Relaxed surfaces of Pt2Co (C2/m)

Miller indices refer to the conventional cell with roughly a = 4.7 Å, b = 8.2 Å, c = 15.6 Å, beta = 95.8°. A slab's termination, or an adsorbate's site, needn't be the most stable one. Unless it was free, the lattice is the bulk crystal's, which may come from another functional.

A (001) slab (7 Co and 14 Pt atoms, net moment 18.7 μB), relaxed in RPBE with the first 12 atoms held:
21
Lattice="4.755 0 0 2.3775 4.135 0 0 0 27.4252" pbc="T T F"
Pt 0.8 0 5.879
Pt 3.142 1.396 5.873
Pt 5.519 2.739 5.873
Pt 4.002 0 8.136
Co 1.531 1.467 8.097
Co 3.909 2.669 8.097
Pt 2.255 0 10.12
Co 4.723 1.456 10.142
Co 2.345 2.679 10.142
Pt 0.714 0 12.379
Pt 3.121 1.39 12.378
Pt 5.499 2.745 12.378
Pt 3.908 0 14.844
Pt 1.528 1.379 14.84
Pt 3.906 2.756 14.84
Co 2.311 0 16.952
Co 4.699 1.383 16.951
Co 2.322 2.752 16.951
Pt 0.728 0 19.065
Pt 3.107 1.379 19.064
Pt 5.484 2.756 19.064

A (001) slab with H added as an adsorbate (21 Co, 1 H and 42 Pt atoms, net moment 54.6 μB), relaxed in RPBE with the first 27 atoms held:
64
Lattice="7.1325 4.135 0 -7.1325 4.135 0 0 0 27.4252" pbc="T T F"
Pt -1.648 1.379 5.864
Pt -4.025 2.756 5.864
Pt 0.73 2.756 5.864
Pt -6.404 4.135 5.863
Pt -1.649 4.135 5.863
Pt 3.106 4.135 5.863
Pt -4.025 5.514 5.864
Pt 0.73 5.514 5.864
Pt -1.648 6.891 5.864
Co -0.056 1.383 7.977
Co -2.433 2.752 7.977
Co 2.322 2.752 7.977
Co -4.821 4.135 7.976
Co -0.066 4.135 7.976
Co 4.689 4.135 7.976
Co -2.433 5.518 7.977
Co 2.322 5.518 7.977
Co -0.056 6.887 7.977
Pt 1.528 1.379 10.087
Pt -0.849 2.756 10.087
Pt 3.906 2.756 10.087
Pt -3.223 4.135 10.085
Pt 1.532 4.135 10.085
Pt 6.287 4.135 10.085
Pt -0.849 5.514 10.087
Pt 3.906 5.514 10.087
Pt 1.528 6.891 10.087
Pt -1.634 1.39 12.559
Pt -4.012 2.744 12.558
Pt 0.743 2.744 12.556
Pt -6.415 4.135 12.556
Pt -1.661 4.135 12.556
Pt 3.094 4.134 12.558
Pt -4.012 5.525 12.558
Pt 0.743 5.525 12.555
Pt -1.635 6.879 12.557
Co -0.031 1.452 14.807
Co -2.41 2.681 14.806
Co 2.341 2.677 14.809
Pt -4.883 4.133 14.821
Pt -0.124 4.133 14.817
Pt 4.627 4.134 14.821
Co -2.414 5.588 14.804
Co 2.341 5.586 14.803
Co -0.037 6.816 14.801
Co 1.526 1.464 16.844
Co -0.853 2.665 16.834
Co 3.904 2.671 16.842
Pt -3.146 4.14 16.811
Pt 1.613 4.126 16.81
Pt 6.383 4.133 16.808
Co -0.852 5.603 16.831
Co 3.902 5.602 16.842
Co 1.528 6.797 16.837
Pt -1.622 1.393 19.069
Pt -3.987 2.725 19.075
Pt 0.754 2.768 19.126
Pt -6.354 4.102 19.118
Pt -1.58 4.127 19.062
Pt 3.182 4.138 19.065
Pt -3.955 5.517 19.13
Pt 0.767 5.527 19.072
Pt -1.614 6.871 19.07
H 1.561 1.382 20.044

A (001) slab with H added as an adsorbate (21 Co, 1 H and 42 Pt atoms, net moment 54.6 μB), relaxed in RPBE with the first 27 atoms held:
64
Lattice="7.1325 4.135 0 -7.1325 4.135 0 0 0 27.4252" pbc="T T F"
Pt -1.648 1.379 5.864
Pt -4.025 2.756 5.864
Pt 0.73 2.756 5.864
Pt -6.404 4.135 5.863
Pt -1.649 4.135 5.863
Pt 3.106 4.135 5.863
Pt -4.025 5.514 5.864
Pt 0.73 5.514 5.864
Pt -1.648 6.891 5.864
Co -0.056 1.383 7.977
Co -2.433 2.752 7.977
Co 2.322 2.752 7.977
Co -4.821 4.135 7.976
Co -0.066 4.135 7.976
Co 4.689 4.135 7.976
Co -2.433 5.518 7.977
Co 2.322 5.518 7.977
Co -0.056 6.887 7.977
Pt 1.528 1.379 10.087
Pt -0.849 2.756 10.087
Pt 3.906 2.756 10.087
Pt -3.223 4.135 10.085
Pt 1.532 4.135 10.085
Pt 6.287 4.135 10.085
Pt -0.849 5.514 10.087
Pt 3.906 5.514 10.087
Pt 1.528 6.891 10.087
Pt 3.089 4.14 12.55
Pt -1.638 1.396 12.557
Pt -4.016 2.75 12.555
Pt 0.739 2.749 12.554
Pt -6.419 4.14 12.554
Pt -1.664 4.14 12.553
Pt -4.016 5.53 12.555
Pt 0.739 5.53 12.554
Pt -1.638 6.884 12.557
Co -0.038 1.462 14.801
Co -2.423 2.694 14.803
Co 2.337 2.687 14.801
Pt -4.886 4.143 14.819
Pt -0.132 4.142 14.816
Pt 4.617 4.142 14.811
Co -2.423 5.59 14.803
Co 2.335 5.599 14.801
Co -0.038 6.823 14.8
Co 1.529 1.475 16.84
Co -0.861 2.674 16.835
Co 3.903 2.678 16.833
Pt -3.154 4.142 16.816
Pt 1.614 4.143 16.799
Pt 6.379 4.142 16.8
Co -0.861 5.612 16.834
Co 3.903 5.609 16.832
Co 1.528 6.814 16.841
Pt -1.62 1.404 19.062
Pt -3.979 2.714 19.121
Pt 0.75 2.758 19.068
Pt -6.379 4.143 19.109
Pt -1.581 4.142 19.062
Pt 3.164 4.14 19.058
Pt 0.751 5.527 19.066
Pt -3.983 5.567 19.12
Pt -1.621 6.878 19.062
H -4.819 4.122 20.031

A (001) slab with CO added as an adsorbate (1 C, 21 Co, 1 O and 42 Pt atoms, net moment 54.4 μB), relaxed in RPBE with the first 27 atoms held:
65
Lattice="7.1325 4.135 0 -7.1325 4.135 0 0 0 27.4252" pbc="T T F"
Pt -1.648 1.379 5.864
Pt -4.025 2.756 5.864
Pt 0.73 2.756 5.864
Pt -6.404 4.135 5.863
Pt -1.649 4.135 5.863
Pt 3.106 4.135 5.863
Pt -4.025 5.514 5.864
Pt 0.73 5.514 5.864
Pt -1.648 6.891 5.864
Co -0.056 1.383 7.977
Co -2.433 2.752 7.977
Co 2.322 2.752 7.977
Co -4.821 4.135 7.976
Co -0.066 4.135 7.976
Co 4.689 4.135 7.976
Co -2.433 5.518 7.977
Co 2.322 5.518 7.977
Co -0.056 6.887 7.977
Pt 1.528 1.379 10.087
Pt -0.849 2.756 10.087
Pt 3.906 2.756 10.087
Pt -3.223 4.135 10.085
Pt 1.532 4.135 10.085
Pt 6.287 4.135 10.085
Pt -0.849 5.514 10.087
Pt 3.906 5.514 10.087
Pt 1.528 6.891 10.087
Pt -1.637 1.39 12.558
Pt -4.015 2.744 12.555
Pt 0.74 2.745 12.554
Pt -6.418 4.135 12.553
Pt -1.665 4.136 12.555
Pt 3.091 4.134 12.556
Pt -4.015 5.525 12.555
Pt 0.74 5.525 12.554
Pt -1.638 6.881 12.557
Co -0.033 1.452 14.804
Co -2.412 2.683 14.805
Co 2.338 2.679 14.807
Pt -4.884 4.133 14.815
Pt -0.13 4.134 14.815
Pt 4.624 4.138 14.821
Co -2.418 5.594 14.806
Co 2.335 5.586 14.799
Co -0.042 6.816 14.799
Co 1.524 1.463 16.825
Co -0.86 2.665 16.825
Co 3.89 2.683 16.839
Pt 1.6 4.119 16.814
Pt 6.396 4.136 16.812
Pt -3.158 4.153 16.815
Co -0.856 5.608 16.828
Co 3.895 5.607 16.835
Co 1.532 6.8 16.828
Pt -1.636 1.394 19.059
Pt -3.987 2.716 19.067
Pt -1.58 4.126 19.062
Pt 3.184 4.146 19.055
Pt 0.762 5.533 19.073
Pt -1.622 6.869 19.068
Pt 0.759 2.772 19.167
Pt -6.364 4.107 19.17
Pt -3.958 5.506 19.18
C 1.544 1.385 20.546
O 1.545 1.386 21.736

A (001) slab with CO added as an adsorbate (1 C, 21 Co, 1 O and 42 Pt atoms, net moment 54.3 μB), relaxed in RPBE with the first 27 atoms held:
65
Lattice="7.1325 4.135 0 -7.1325 4.135 0 0 0 27.4252" pbc="T T F"
Pt -1.648 1.379 5.864
Pt -4.025 2.756 5.864
Pt 0.73 2.756 5.864
Pt -6.404 4.135 5.863
Pt -1.649 4.135 5.863
Pt 3.106 4.135 5.863
Pt -4.025 5.514 5.864
Pt 0.73 5.514 5.864
Pt -1.648 6.891 5.864
Co -0.056 1.383 7.977
Co -2.433 2.752 7.977
Co 2.322 2.752 7.977
Co -4.821 4.135 7.976
Co -0.066 4.135 7.976
Co 4.689 4.135 7.976
Co -2.433 5.518 7.977
Co 2.322 5.518 7.977
Co -0.056 6.887 7.977
Pt 1.528 1.379 10.087
Pt -0.849 2.756 10.087
Pt 3.906 2.756 10.087
Pt -3.223 4.135 10.085
Pt 1.532 4.135 10.085
Pt 6.287 4.135 10.085
Pt -0.849 5.514 10.087
Pt 3.906 5.514 10.087
Pt 1.528 6.891 10.087
Pt -1.634 1.392 12.559
Pt -4.012 2.745 12.552
Pt 0.743 2.744 12.558
Pt -6.416 4.135 12.552
Pt -1.661 4.136 12.555
Pt 3.093 4.135 12.553
Pt -4.012 5.526 12.551
Pt 0.742 5.525 12.556
Pt -1.634 6.881 12.559
Co -0.032 1.449 14.81
Co -2.414 2.689 14.805
Co 2.354 2.684 14.8
Pt -4.877 4.137 14.81
Pt -0.129 4.134 14.818
Pt 4.639 4.142 14.822
Co -2.414 5.595 14.806
Co 2.346 5.588 14.795
Co -0.036 6.819 14.804
Co 1.547 1.469 16.818
Co -0.863 2.658 16.837
Co 3.908 2.691 16.837
Pt 1.626 4.133 16.797
Pt 6.425 4.129 16.832
Pt -3.164 4.165 16.821
Co -0.856 5.607 16.831
Co 3.912 5.61 16.832
Co 1.543 6.804 16.823
Pt -1.635 1.378 19.067
Pt -3.99 2.681 19.062
Pt 0.732 2.763 19.055
Pt -1.594 4.113 19.066
Pt 3.159 4.112 19.063
Pt 0.746 5.511 19.061
Pt -1.639 6.849 19.066
Pt -6.375 4.115 19.212
Pt -3.989 5.495 19.242
C -5.24 4.822 20.73
O -5.233 4.862 21.907
